Relaxed structures from a DFT study of the hcp Ru(0001) / 28.1 O atoms per nm² / hcp Ru(0001) junction

They can include metastable forms and reference structures, such as a clean host or a free molecule. Learned potentials proposed many of the starting structures, and made any amorphous part.

The stack (O16Ru90), relaxed in r2SCAN under constraints:
106
Lattice="8.1131 0 0 -4.0565 7.0261 0 0 0 37" pbc="T T F"
Ru 0 1.561 6.5
Ru 2.704 1.561 6.5
Ru 5.409 1.561 6.5
Ru -1.352 3.903 6.5
Ru 1.352 3.903 6.5
Ru 4.057 3.903 6.5
Ru -2.704 6.245 6.5
Ru 0 6.245 6.5
Ru 2.704 6.245 6.5
Ru 0 0 8.631
Ru 2.704 0 8.631
Ru 5.409 0 8.631
Ru -1.352 2.342 8.631
Ru 1.352 2.342 8.631
Ru 4.057 2.342 8.631
Ru -2.704 4.684 8.631
Ru 0 4.684 8.631
Ru 2.704 4.684 8.631
Ru 0 1.56 10.736
Ru -1.351 3.904 10.741
Ru 1.352 3.904 10.741
Ru -2.705 6.246 10.735
Ru 0 6.245 10.742
Ru 2.706 6.246 10.735
Ru 2.701 1.559 10.76
Ru 5.412 1.559 10.76
Ru 4.057 3.908 10.759
Ru 2.71 0.004 12.883
Ru 5.404 0.004 12.883
Ru 1.358 2.343 12.884
Ru 4.057 2.342 12.906
Ru 6.756 2.342 12.883
Ru 0.001 4.683 12.908
Ru 2.707 4.678 12.883
Ru 5.407 4.678 12.883
Ru -4.055 7.025 12.921
Ru 0.001 1.515 15.04
Ru -2.742 6.268 15.039
Ru 2.745 6.268 15.037
Ru 2.682 1.548 15.09
Ru 5.431 1.547 15.09
Ru -1.353 3.902 15.101
Ru 1.355 3.903 15.103
Ru 4.056 3.928 15.09
Ru 0.001 6.246 15.102
O -1.315 2.291 16.28
O 1.315 2.291 16.283
O 4.058 2.342 16.265
O -2.729 4.741 16.28
O 0 4.683 16.286
O 2.731 4.745 16.284
O -1.414 7.018 16.282
O 1.419 7.017 16.284
O -0.132 1.449 18.987
O 2.61 1.505 19.009
O 5.351 1.454 18.991
O -1.448 3.847 18.983
O 1.284 3.904 18.989
O 3.936 3.904 18.991
O -2.866 6.184 18.988
O -0.032 6.183 18.99
Ru 1.235 0.711 20.184
Ru 3.984 0.711 20.184
Ru 6.666 0.677 20.232
Ru -0.094 3.064 20.166
Ru 2.609 3.091 20.184
Ru 5.313 3.065 20.17
Ru -1.449 5.409 20.167
Ru 1.296 5.43 20.232
Ru 3.922 5.431 20.233
Ru 2.608 6.187 22.35
Ru -0.09 1.505 22.388
Ru 2.609 1.505 22.367
Ru 5.308 1.505 22.389
Ru -1.447 3.846 22.363
Ru 1.258 3.84 22.388
Ru 3.959 3.84 22.389
Ru -2.795 6.192 22.388
Ru -0.101 6.192 22.388
Ru 1.253 0.721 24.512
Ru 3.965 0.721 24.512
Ru 6.666 0.722 24.536
Ru -0.096 3.066 24.531
Ru 2.609 3.07 24.512
Ru 5.314 3.066 24.531
Ru -1.448 5.406 24.53
Ru 1.258 5.408 24.536
Ru 3.96 5.408 24.536
Ru -0.095 1.503 26.641
Ru 2.609 1.503 26.641
Ru 5.313 1.503 26.641
Ru -1.448 3.845 26.641
Ru 1.257 3.845 26.641
Ru 3.961 3.845 26.641
Ru -2.8 6.188 26.641
Ru -0.095 6.188 26.641
Ru 2.609 6.188 26.641
Ru 1.257 0.723 28.772
Ru 3.961 0.723 28.772
Ru 6.666 0.723 28.772
Ru -0.095 3.065 28.772
Ru 2.609 3.065 28.772
Ru 5.313 3.065 28.772
Ru -1.448 5.407 28.772
Ru 1.257 5.407 28.772
Ru 3.961 5.407 28.772

The stack (O16Ru90), relaxed in r2SCAN under constraints:
106
Lattice="8.1131 0 0 -4.0565 7.0261 0 0 0 37" pbc="T T F"
Ru 0 1.561 6.5
Ru 2.704 1.561 6.5
Ru 5.409 1.561 6.5
Ru -1.352 3.903 6.5
Ru 1.352 3.903 6.5
Ru 4.057 3.903 6.5
Ru -2.704 6.245 6.5
Ru 0 6.245 6.5
Ru 2.704 6.245 6.5
Ru 0 0 8.631
Ru 2.704 0 8.631
Ru 5.409 0 8.631
Ru -1.352 2.342 8.631
Ru 1.352 2.342 8.631
Ru 4.057 2.342 8.631
Ru -2.704 4.684 8.631
Ru 0 4.684 8.631
Ru 2.704 4.684 8.631
Ru 0 1.563 10.742
Ru 2.703 1.563 10.742
Ru -1.355 3.906 10.736
Ru 1.351 3.904 10.742
Ru 4.057 3.906 10.736
Ru -2.705 6.245 10.737
Ru 5.408 1.567 10.76
Ru -0.004 6.245 10.76
Ru 2.707 6.245 10.76
Ru 2.708 0.003 12.885
Ru 5.407 0.003 12.907
Ru 8.106 0.003 12.885
Ru 1.351 2.343 12.909
Ru 4.057 2.338 12.884
Ru 6.758 2.338 12.884
Ru -2.706 4.686 12.925
Ru 0.003 4.691 12.884
Ru 2.699 4.691 12.884
Ru -1.393 3.929 15.042
Ru 4.093 3.929 15.041
Ru -2.706 6.202 15.044
Ru -0.003 1.563 15.105
Ru 2.704 1.564 15.105
Ru 5.407 1.59 15.091
Ru 1.35 3.907 15.098
Ru -0.024 6.235 15.091
Ru 2.725 6.235 15.091
O 5.407 0.004 16.266
O 1.35 2.349 16.289
O -1.38 2.403 16.283
O 4.081 2.403 16.283
O -0.061 4.679 16.284
O 2.761 4.679 16.284
O -4.022 6.979 16.285
O -1.39 6.979 16.285
O 0.027 1.649 19.014
O 2.681 1.65 19.014
O 5.411 1.592 19.009
O -1.291 3.928 19.014
O 4 3.928 19.014
O 0.039 6.225 19.015
O 2.669 6.225 19.015
O -2.702 6.273 19.031
Ru 1.354 0.836 20.205
Ru 4.057 0.81 20.194
Ru 6.764 0.81 20.194
Ru 5.411 3.154 20.197
Ru -1.327 5.482 20.209
Ru 4.036 5.482 20.209
Ru 0.04 3.176 20.255
Ru 2.668 3.176 20.255
Ru 1.354 5.449 20.256
Ru 0.004 1.587 22.413
Ru 2.704 1.587 22.413
Ru 5.411 1.592 22.389
Ru -1.355 3.939 22.414
Ru 1.354 3.933 22.373
Ru 4.063 3.939 22.414
Ru -2.702 6.278 22.391
Ru -0.003 6.278 22.414
Ru 2.711 6.278 22.413
Ru 1.354 0.818 24.538
Ru -1.347 5.496 24.538
Ru 4.055 5.496 24.538
Ru 4.059 0.815 24.557
Ru 6.762 0.815 24.557
Ru 0.004 3.157 24.562
Ru 2.705 3.157 24.562
Ru 5.411 3.155 24.556
Ru 1.354 5.496 24.561
Ru 0.002 1.596 26.667
Ru 2.707 1.596 26.667
Ru 5.411 1.596 26.667
Ru -1.35 3.938 26.667
Ru 1.355 3.938 26.667
Ru 4.059 3.938 26.667
Ru -2.702 6.28 26.667
Ru 0.002 6.28 26.667
Ru 2.707 6.28 26.667
Ru 1.355 0.816 28.798
Ru 4.059 0.816 28.798
Ru 6.763 0.816 28.798
Ru 0.002 3.158 28.798
Ru 2.707 3.158 28.798
Ru 5.411 3.158 28.798
Ru -1.35 5.5 28.798
Ru 1.355 5.5 28.798
Ru 4.059 5.5 28.798

The stack (O16Ru90), relaxed in r2SCAN under constraints:
106
Lattice="8.1131 0 0 -4.0565 7.0261 0 0 0 37" pbc="T T F"
Ru 0 1.561 6.5
Ru 2.704 1.561 6.5
Ru 5.409 1.561 6.5
Ru -1.352 3.903 6.5
Ru 1.352 3.903 6.5
Ru 4.057 3.903 6.5
Ru -2.704 6.245 6.5
Ru 0 6.245 6.5
Ru 2.704 6.245 6.5
Ru 0 0 8.631
Ru 2.704 0 8.631
Ru 5.409 0 8.631
Ru -1.352 2.342 8.631
Ru 1.352 2.342 8.631
Ru 4.057 2.342 8.631
Ru -2.704 4.684 8.631
Ru 0 4.684 8.631
Ru 2.704 4.684 8.631
Ru 0.001 1.56 10.741
Ru 2.704 1.56 10.741
Ru -1.353 3.903 10.736
Ru 1.353 3.901 10.742
Ru 4.058 3.903 10.736
Ru -2.704 6.242 10.736
Ru 5.409 1.564 10.76
Ru -0.003 6.242 10.76
Ru 2.708 6.242 10.76
Ru 1.354 2.338 12.909
Ru 4.059 2.333 12.884
Ru 6.761 2.333 12.883
Ru 0.006 4.685 12.884
Ru 2.7 4.685 12.884
Ru 5.41 4.68 12.923
Ru -1.346 7.024 12.885
Ru 1.354 7.024 12.906
Ru 4.053 7.024 12.884
Ru -1.389 3.922 15.039
Ru 4.097 3.921 15.04
Ru -2.702 6.195 15.041
Ru 0.002 1.557 15.102
Ru 2.708 1.555 15.106
Ru 5.411 1.583 15.089
Ru 1.353 3.901 15.106
Ru -0.02 6.228 15.089
Ru 2.729 6.228 15.089
O 1.354 2.338 16.29
O -1.375 2.396 16.282
O 4.086 2.396 16.284
O -0.064 4.676 16.286
O 2.77 4.674 16.284
O -4.017 6.972 16.282
O -1.386 6.967 16.286
O 1.355 7.022 16.264
O 1.521 0.773 19.027
O 4.151 0.773 19.025
O 6.893 0.823 19.043
O 0.106 3.223 19.027
O 2.835 3.165 19.021
O 5.566 3.226 19.024
O 1.421 5.5 19.026
O 4.254 5.499 19.024
Ru 0.154 0.029 20.218
Ru 5.518 0.029 20.219
Ru -1.221 2.41 20.218
Ru 1.483 2.384 20.207
Ru 4.19 2.384 20.205
Ru 2.837 4.728 20.206
Ru -2.533 4.749 20.272
Ru 0.094 4.749 20.27
Ru -1.22 7.023 20.268
Ru 1.479 0.824 22.425
Ru 4.194 0.824 22.425
Ru 6.893 0.824 22.403
Ru 0.131 3.159 22.426
Ru 2.837 3.165 22.401
Ru 5.543 3.159 22.425
Ru -1.219 5.507 22.387
Ru 1.49 5.511 22.425
Ru 4.184 5.512 22.425
Ru 0.136 0.041 24.55
Ru 5.538 0.041 24.55
Ru -1.219 2.389 24.55
Ru 2.837 0.041 24.573
Ru 1.486 2.385 24.568
Ru 4.189 2.385 24.568
Ru -2.57 4.728 24.574
Ru 0.132 4.728 24.573
Ru 2.837 4.726 24.568
Ru 1.485 0.823 26.678
Ru 4.19 0.823 26.678
Ru 6.894 0.823 26.678
Ru 0.133 3.165 26.678
Ru 2.838 3.165 26.678
Ru 5.542 3.165 26.678
Ru -1.219 5.507 26.678
Ru 1.485 5.507 26.678
Ru 4.19 5.507 26.678
Ru 0.133 0.042 28.809
Ru 2.838 0.042 28.809
Ru 5.542 0.042 28.809
Ru -1.219 2.385 28.809
Ru 1.485 2.385 28.809
Ru 4.19 2.385 28.809
Ru -2.571 4.727 28.809
Ru 0.133 4.727 28.809
Ru 2.838 4.727 28.809

The stack (O16Ru90), relaxed in r2SCAN under constraints:
106
Lattice="8.1131 0 0 -4.0565 7.0261 0 0 0 37" pbc="T T F"
Ru 0 1.561 6.5
Ru 2.704 1.561 6.5
Ru 5.409 1.561 6.5
Ru -1.352 3.903 6.5
Ru 1.352 3.903 6.5
Ru 4.057 3.903 6.5
Ru -2.704 6.245 6.5
Ru 0 6.245 6.5
Ru 2.704 6.245 6.5
Ru 0 0 8.631
Ru 2.704 0 8.631
Ru 5.409 0 8.631
Ru -1.352 2.342 8.631
Ru 1.352 2.342 8.631
Ru 4.057 2.342 8.631
Ru -2.704 4.684 8.631
Ru 0 4.684 8.631
Ru 2.704 4.684 8.631
Ru -0.001 1.563 10.735
Ru 2.704 1.561 10.742
Ru 5.41 1.563 10.735
Ru -1.352 3.902 10.736
Ru -2.704 6.246 10.741
Ru -0.001 6.246 10.741
Ru 1.349 3.902 10.76
Ru 4.06 3.902 10.76
Ru 2.704 6.25 10.76
Ru 2.704 0 12.909
Ru -1.352 2.341 12.922
Ru 1.357 2.347 12.883
Ru 4.052 2.347 12.883
Ru 0.006 4.685 12.884
Ru 2.704 4.685 12.906
Ru 5.403 4.685 12.884
Ru 1.354 7.021 12.883
Ru 4.055 7.021 12.883
Ru -0.039 1.584 15.039
Ru 5.448 1.584 15.039
Ru -1.352 3.857 15.038
Ru 2.704 1.563 15.102
Ru 1.329 3.891 15.09
Ru 4.08 3.891 15.09
Ru -2.705 6.244 15.103
Ru 0.001 6.244 15.103
Ru 2.704 6.271 15.089
O 2.704 0.002 16.287
O -0.025 0.059 16.282
O 5.434 0.059 16.282
O 1.29 2.336 16.281
O 4.119 2.336 16.281
O -2.664 4.632 16.284
O -0.04 4.632 16.284
O 2.704 4.685 16.264
O -0.038 1.72 19.001
O 2.707 1.667 19.021
O 5.451 1.72 19.001
O 1.292 4.016 19.004
O 4.121 4.016 19.004
O -2.677 6.293 19.003
O -0.023 6.293 19.003
O 2.707 6.35 18.998
Ru 0.003 0.107 20.182
Ru 2.707 0.08 20.196
Ru 5.41 0.107 20.182
Ru -1.35 2.494 20.247
Ru 1.331 2.46 20.195
Ru 4.082 2.46 20.195
Ru -2.663 4.768 20.246
Ru -0.037 4.768 20.246
Ru 2.707 4.789 20.183
Ru 0.008 1.666 22.401
Ru 2.707 1.666 22.379
Ru 5.405 1.666 22.401
Ru -1.35 4.01 22.364
Ru 1.359 4.004 22.402
Ru 4.054 4.004 22.402
Ru -2.701 6.357 22.402
Ru 0.001 6.357 22.402
Ru 2.707 6.352 22.376
Ru 0.001 0.105 24.544
Ru 2.707 0.101 24.526
Ru 5.412 0.105 24.544
Ru -1.35 2.449 24.55
Ru 1.351 2.449 24.526
Ru 4.062 2.449 24.526
Ru -2.701 4.788 24.55
Ru 0.001 4.788 24.55
Ru 2.707 4.79 24.543
Ru 0.002 1.667 26.654
Ru 2.706 1.667 26.654
Ru 5.411 1.667 26.654
Ru -1.35 4.009 26.654
Ru 1.354 4.009 26.654
Ru 4.059 4.009 26.654
Ru -2.702 6.351 26.654
Ru 0.002 6.351 26.654
Ru 2.706 6.351 26.654
Ru 0.002 0.105 28.785
Ru 2.706 0.105 28.785
Ru 5.411 0.105 28.785
Ru -1.35 2.447 28.785
Ru 1.354 2.447 28.785
Ru 4.059 2.447 28.785
Ru -2.702 4.789 28.785
Ru 0.002 4.789 28.785
Ru 2.706 4.789 28.785

The stack (O16Ru90), relaxed in r2SCAN under constraints:
106
Lattice="8.1131 0 0 -4.0565 7.0261 0 0 0 37" pbc="T T F"
Ru 0 1.561 6.5
Ru 2.704 1.561 6.5
Ru 5.409 1.561 6.5
Ru -1.352 3.903 6.5
Ru 1.352 3.903 6.5
Ru 4.057 3.903 6.5
Ru -2.704 6.245 6.5
Ru 0 6.245 6.5
Ru 2.704 6.245 6.5
Ru 0 0 8.631
Ru 2.704 0 8.631
Ru 5.409 0 8.631
Ru -1.352 2.342 8.631
Ru 1.352 2.342 8.631
Ru 4.057 2.342 8.631
Ru -2.704 4.684 8.631
Ru 0 4.684 8.631
Ru 2.704 4.684 8.631
Ru 2.705 1.561 10.724
Ru 5.409 1.561 10.724
Ru 0 6.246 10.724
Ru 0 1.563 10.761
Ru -1.35 3.902 10.762
Ru 1.351 3.902 10.762
Ru 4.057 3.899 10.751
Ru -2.7 6.247 10.75
Ru 2.701 6.247 10.75
Ru 1.362 2.335 12.909
Ru 6.752 2.335 12.909
Ru 4.057 2.364 12.887
Ru 0.001 4.695 12.909
Ru 2.729 4.697 12.894
Ru 5.385 4.697 12.894
Ru -1.373 7.014 12.886
Ru 1.374 7.014 12.886
Ru 4.057 6.999 12.893
Ru 2.707 1.561 15.028
Ru 5.408 1.561 15.028
Ru 0.001 1.671 15.04
Ru -1.256 3.849 15.039
Ru 1.258 3.849 15.039
Ru 0.001 6.248 15.028
Ru 4.058 3.881 15.083
Ru -2.685 6.256 15.084
Ru 2.687 6.256 15.084
O 0.001 0.094 16.244
O -2.622 4.637 16.244
O 2.625 4.637 16.244
O 2.722 0.01 16.264
O 5.394 0.01 16.264
O 4.058 2.323 16.266
O 0.001 3.123 16.439
O 0.012 1.575 18.997
O 2.713 1.578 18.992
O 5.424 1.578 18.992
O -1.341 3.919 18.997
O 1.364 3.919 18.997
O 4.068 3.918 18.995
O -2.693 6.26 18.995
O 0.012 6.256 18.993
O 2.716 6.26 18.995
Ru 1.364 0.795 20.186
Ru 4.068 0.795 20.18
Ru 6.772 0.795 20.186
Ru 0.012 3.137 20.185
Ru 2.716 3.137 20.186
Ru 5.42 3.137 20.186
Ru -1.341 5.48 20.186
Ru 1.364 5.48 20.186
Ru 4.068 5.479 20.185
Ru 0.012 1.577 22.398
Ru 2.717 1.577 22.397
Ru 5.42 1.577 22.397
Ru -1.34 3.919 22.398
Ru 1.364 3.919 22.398
Ru 4.068 3.919 22.398
Ru -2.693 6.261 22.398
Ru 0.012 6.262 22.397
Ru 2.716 6.261 22.398
Ru 1.364 0.797 24.539
Ru 4.068 0.797 24.539
Ru 6.772 0.797 24.539
Ru 0.011 3.139 24.539
Ru 2.716 3.139 24.539
Ru 5.42 3.139 24.539
Ru -1.341 5.481 24.539
Ru 1.363 5.481 24.539
Ru 4.068 5.481 24.539
Ru 0.011 1.577 26.653
Ru 2.716 1.577 26.653
Ru 5.42 1.577 26.653
Ru -1.341 3.919 26.653
Ru 1.363 3.919 26.653
Ru 4.068 3.919 26.653
Ru -2.693 6.262 26.653
Ru 0.011 6.262 26.653
Ru 2.716 6.262 26.653
Ru 1.363 0.797 28.784
Ru 4.068 0.797 28.784
Ru 6.772 0.797 28.784
Ru 0.011 3.139 28.784
Ru 2.716 3.139 28.784
Ru 5.42 3.139 28.784
Ru -1.341 5.481 28.784
Ru 1.363 5.481 28.784
Ru 4.068 5.481 28.784

The stack (O16Ru90), relaxed in r2SCAN under constraints:
106
Lattice="8.1131 0 0 -4.0565 7.0261 0 0 0 37" pbc="T T F"
Ru 0 1.561 6.5
Ru 2.704 1.561 6.5
Ru 5.409 1.561 6.5
Ru -1.352 3.903 6.5
Ru 1.352 3.903 6.5
Ru 4.057 3.903 6.5
Ru -2.704 6.245 6.5
Ru 0 6.245 6.5
Ru 2.704 6.245 6.5
Ru 0 0 8.631
Ru 2.704 0 8.631
Ru 5.409 0 8.631
Ru -1.352 2.342 8.631
Ru 1.352 2.342 8.631
Ru 4.057 2.342 8.631
Ru -2.704 4.684 8.631
Ru 0 4.684 8.631
Ru 2.704 4.684 8.631
Ru 0.003 1.563 10.732
Ru 2.701 1.563 10.732
Ru 1.352 3.9 10.733
Ru 5.409 1.563 10.756
Ru -1.35 3.903 10.754
Ru 4.055 3.903 10.754
Ru -2.704 6.248 10.754
Ru -0.001 6.245 10.755
Ru 2.705 6.245 10.755
Ru 5.409 0 12.927
Ru 1.352 2.341 12.946
Ru 4.061 2.339 12.879
Ru 6.756 2.339 12.879
Ru -2.705 4.683 12.941
Ru 0.001 4.689 12.879
Ru 2.703 4.689 12.879
Ru -1.348 7.022 12.879
Ru 4.052 7.022 12.879
Ru 0.034 1.582 15.041
Ru 2.67 1.582 15.041
Ru -1.365 3.91 15.037
Ru 1.352 3.863 15.042
Ru 4.069 3.91 15.037
Ru -2.705 6.23 15.037
Ru 5.408 1.58 15.094
Ru -0.016 6.236 15.094
Ru 2.72 6.236 15.094
O 0.053 0.011 16.272
O 2.651 0.011 16.272
O 5.408 0 16.273
O -1.317 2.383 16.273
O 4.021 2.383 16.273
O -0.018 4.633 16.272
O 2.722 4.633 16.272
O 0.001 1.564 18.976
O 2.7 1.564 18.976
O 5.407 1.563 18.978
O -1.356 3.906 18.978
O 1.351 3.901 18.976
O 4.058 3.906 18.978
O -2.706 6.243 18.978
O -0.002 6.246 18.978
O 2.704 6.246 18.978
Ru 1.351 0.78 20.168
Ru 4.054 0.782 20.166
Ru 6.76 0.782 20.166
Ru -0.002 3.124 20.168
Ru 2.704 3.124 20.168
Ru 5.407 3.123 20.171
Ru -1.353 5.465 20.171
Ru 1.351 5.464 20.166
Ru 4.055 5.465 20.171
Ru -0.002 1.563 22.38
Ru 2.703 1.563 22.38
Ru 5.407 1.562 22.381
Ru -1.354 3.905 22.381
Ru 1.351 3.905 22.38
Ru 4.055 3.905 22.381
Ru -2.706 6.247 22.381
Ru -0.001 6.247 22.381
Ru 2.702 6.247 22.381
Ru 1.35 0.783 24.523
Ru 4.054 0.783 24.523
Ru 6.759 0.783 24.523
Ru -0.002 3.125 24.523
Ru 2.702 3.125 24.523
Ru 5.406 3.125 24.523
Ru -1.354 5.467 24.523
Ru 1.35 5.467 24.523
Ru 4.054 5.467 24.523
Ru -0.003 1.563 26.636
Ru 2.702 1.563 26.636
Ru 5.406 1.563 26.636
Ru -1.355 3.905 26.636
Ru 1.35 3.905 26.636
Ru 4.054 3.905 26.636
Ru -2.707 6.247 26.636
Ru -0.003 6.247 26.636
Ru 2.702 6.247 26.636
Ru 1.35 0.782 28.767
Ru 4.054 0.782 28.767
Ru 6.758 0.782 28.767
Ru -0.003 3.124 28.767
Ru 2.702 3.124 28.767
Ru 5.406 3.124 28.767
Ru -1.355 5.466 28.767
Ru 1.35 5.466 28.767
Ru 4.054 5.466 28.767

The stack (O16Ru90), relaxed in r2SCAN under constraints:
106
Lattice="8.1131 0 0 -4.0565 7.0261 0 0 0 37" pbc="T T F"
Ru 0 1.561 6.5
Ru 2.704 1.561 6.5
Ru 5.409 1.561 6.5
Ru -1.352 3.903 6.5
Ru 1.352 3.903 6.5
Ru 4.057 3.903 6.5
Ru -2.704 6.245 6.5
Ru 0 6.245 6.5
Ru 2.704 6.245 6.5
Ru 0 0 8.631
Ru 2.704 0 8.631
Ru 5.409 0 8.631
Ru -1.352 2.342 8.631
Ru 1.352 2.342 8.631
Ru 4.057 2.342 8.631
Ru -2.704 4.684 8.631
Ru 0 4.684 8.631
Ru 2.704 4.684 8.631
Ru 5.406 1.562 10.742
Ru -1.353 3.906 10.743
Ru 4.057 3.904 10.742
Ru -2.703 6.244 10.743
Ru 0.001 6.246 10.74
Ru 2.702 6.244 10.741
Ru 0 1.562 10.768
Ru 2.707 1.559 10.759
Ru 1.352 3.908 10.759
Ru -0.004 0.007 12.873
Ru 2.703 0.014 12.888
Ru 5.415 0.004 12.913
Ru -1.349 2.336 12.873
Ru 1.36 2.347 12.908
Ru 4.042 2.351 12.888
Ru 0.012 4.676 12.886
Ru 2.705 4.667 12.886
Ru 5.397 4.677 12.905
Ru 5.409 1.515 15.041
Ru 0.048 6.273 15.015
Ru 2.664 6.27 15.038
Ru 2.732 1.537 15.12
Ru -0.019 1.55 15.085
Ru -1.345 3.895 15.056
Ru 1.348 3.939 15.118
Ru 4.065 3.909 15.149
Ru -2.71 6.257 15.057
O 1.358 2.347 16.269
O 4.095 2.293 16.298
O 6.726 2.305 16.267
O -2.624 4.731 16.344
O 2.679 4.747 16.299
O 4.002 7.015 16.271
O -0.034 4.775 16.351
O -1.291 6.947 16.355
Ru -1.309 5.482 17.918
O 0.01 1.51 19.003
O 5.491 1.505 18.997
O 2.749 1.556 18.993
O -1.307 3.921 18.98
O 1.401 3.971 18.989
O 4.097 3.971 18.987
O -2.687 6.238 18.982
O 0.085 6.245 18.96
Ru 6.806 0.745 20.222
Ru 1.41 0.771 20.197
Ru 4.091 0.77 20.194
Ru 5.453 3.148 20.182
Ru 0.046 3.152 20.187
Ru 2.749 3.152 20.162
Ru 1.397 5.489 20.218
Ru 4.1 5.488 20.219
Ru 2.75 1.565 22.337
Ru -1.309 3.939 22.331
Ru 1.386 3.914 22.344
Ru 4.112 3.913 22.344
Ru 2.748 6.25 22.321
Ru 0.04 1.565 22.354
Ru 5.458 1.564 22.353
Ru -2.635 6.24 22.362
Ru 0.018 6.24 22.36
Ru 1.396 0.787 24.471
Ru 4.101 0.787 24.471
Ru 6.805 0.785 24.509
Ru 0.042 3.13 24.497
Ru 2.748 3.136 24.484
Ru 5.454 3.13 24.498
Ru -1.308 5.467 24.476
Ru 1.397 5.473 24.501
Ru 4.099 5.473 24.501
Ru 0.044 1.569 26.605
Ru 2.748 1.569 26.605
Ru 5.453 1.569 26.605
Ru -1.308 3.911 26.605
Ru 1.396 3.911 26.605
Ru 4.1 3.911 26.605
Ru -2.66 6.253 26.605
Ru 0.044 6.253 26.605
Ru 2.748 6.253 26.605
Ru 1.396 0.788 28.736
Ru 4.1 0.788 28.736
Ru 6.805 0.788 28.736
Ru 0.044 3.13 28.736
Ru 2.748 3.13 28.736
Ru 5.453 3.13 28.736
Ru -1.308 5.472 28.736
Ru 1.396 5.472 28.736
Ru 4.1 5.472 28.736

The stack (O16Ru90), relaxed in r2SCAN under constraints:
106
Lattice="8.1131 0 0 -4.0565 7.0261 0 0 0 37" pbc="T T F"
Ru 0 1.561 6.5
Ru 2.704 1.561 6.5
Ru 5.409 1.561 6.5
Ru -1.352 3.903 6.5
Ru 1.352 3.903 6.5
Ru 4.057 3.903 6.5
Ru -2.704 6.245 6.5
Ru 0 6.245 6.5
Ru 2.704 6.245 6.5
Ru 0 0 8.631
Ru 2.704 0 8.631
Ru 5.409 0 8.631
Ru -1.352 2.342 8.631
Ru 1.352 2.342 8.631
Ru 4.057 2.342 8.631
Ru -2.704 4.684 8.631
Ru 0 4.684 8.631
Ru 2.704 4.684 8.631
Ru 0 1.56 10.723
Ru 5.409 1.56 10.723
Ru 2.704 6.246 10.724
Ru 2.704 1.563 10.761
Ru -1.352 3.898 10.751
Ru 1.353 3.902 10.762
Ru 4.055 3.902 10.762
Ru -2.708 6.247 10.75
Ru 0.004 6.247 10.75
Ru 1.342 2.335 12.908
Ru 4.066 2.335 12.908
Ru -1.352 2.364 12.887
Ru -2.68 4.697 12.893
Ru -0.025 4.697 12.893
Ru 2.704 4.695 12.908
Ru -4.035 7.014 12.887
Ru -1.352 6.998 12.893
Ru 1.331 7.014 12.887
Ru -0.002 1.56 15.029
Ru 5.411 1.56 15.029
Ru 2.704 1.67 15.037
Ru 1.447 3.849 15.036
Ru 3.962 3.849 15.036
Ru 2.704 6.247 15.029
Ru -1.352 3.88 15.085
Ru -2.723 6.256 15.085
Ru 0.019 6.256 15.085
O 2.704 0.095 16.244
O 0.082 4.636 16.244
O 5.327 4.636 16.244
O 5.425 0.009 16.267
O 8.097 0.009 16.267
O 6.761 2.322 16.268
O 2.704 3.123 16.432
O 1.371 0.756 19.099
O 4.074 0.756 19.099
O 6.779 0.753 19.102
O 0.022 3.094 19.098
O 2.723 3.094 19.124
O 5.423 3.094 19.099
O -1.334 5.437 19.096
O 1.373 5.434 19.098
O 4.072 5.434 19.099
Ru 0.019 1.534 20.291
Ru 2.722 1.528 20.299
Ru 5.426 1.534 20.291
Ru -1.334 3.876 20.287
Ru 1.366 3.878 20.298
Ru 4.079 3.878 20.298
Ru -2.686 6.218 20.287
Ru 0.018 6.218 20.287
Ru 2.722 6.217 20.291
Ru 1.369 0.751 22.505
Ru 4.075 0.751 22.505
Ru 6.779 0.752 22.504
Ru 0.017 3.094 22.504
Ru 2.722 3.094 22.507
Ru 5.428 3.094 22.505
Ru -1.334 5.436 22.502
Ru 1.37 5.437 22.505
Ru 4.075 5.437 22.505
Ru 0.018 1.532 24.646
Ru 2.722 1.532 24.646
Ru 5.426 1.532 24.646
Ru -1.334 3.875 24.647
Ru 1.37 3.874 24.646
Ru 4.075 3.874 24.646
Ru -2.686 6.216 24.647
Ru 0.017 6.216 24.647
Ru 2.722 6.216 24.646
Ru 1.37 0.752 26.76
Ru 4.074 0.752 26.76
Ru 6.779 0.752 26.76
Ru 0.018 3.094 26.76
Ru 2.722 3.094 26.76
Ru 5.426 3.094 26.76
Ru -1.334 5.436 26.76
Ru 1.37 5.436 26.76
Ru 4.074 5.436 26.76
Ru 0.018 1.533 28.891
Ru 2.722 1.533 28.891
Ru 5.426 1.533 28.891
Ru -1.334 3.875 28.891
Ru 1.37 3.875 28.891
Ru 4.074 3.875 28.891
Ru -2.687 6.217 28.891
Ru 0.018 6.217 28.891
Ru 2.722 6.217 28.891
